Relaxed structures: P63/mmc Ti(10-10) on P-6m2 MoC(10-10)

3 cells of Ti(10-10) on 5 of MoC(10-10), with [1-210] along [1-210]; the film is strained by +1.3% and −0.7% in the plane and +0.1% along its normal. The learned potential PET-MAD placed the film on the substrate, for up to three pairs of terminations. DFT then relaxed up to 6 Å on each side of the interface, with the rest of the substrate held and the rest of the film rigid, and the same atoms of each slab alone.

The strained slab of P63/mmc Ti(10-10) alone (Ti30), relaxed in r2SCAN+rVV10:
30
Lattice="0 2.9088 0 -14.0984 0 0 0 0 24" pbc="T T F"
Ti -11.411 2.906 6.614
Ti -6.711 2.906 6.614
Ti -2.012 2.906 6.614
Ti -13.756 1.453 7.438
Ti -9.056 1.453 7.438
Ti -4.357 1.453 7.438
Ti -11.406 1.45 9.037
Ti -6.707 1.45 9.037
Ti -2.007 1.45 9.037
Ti -13.755 2.907 9.892
Ti -9.055 2.907 9.892
Ti -4.356 2.907 9.892
Ti -11.405 2.903 11.566
Ti -6.705 2.903 11.566
Ti -2.006 2.903 11.566
Ti -13.753 1.455 12.428
Ti -9.053 1.455 12.428
Ti -4.354 1.455 12.428
Ti -11.412 1.446 14.103
Ti -6.713 1.446 14.103
Ti -2.013 1.446 14.103
Ti -13.762 2.906 14.937
Ti -9.062 2.906 14.937
Ti -4.363 2.906 14.937
Ti -11.411 2.886 16.505
Ti -6.712 2.886 16.505
Ti -2.012 2.886 16.505
Ti -13.765 1.442 17.313
Ti -9.065 1.442 17.313
Ti -4.366 1.442 17.313
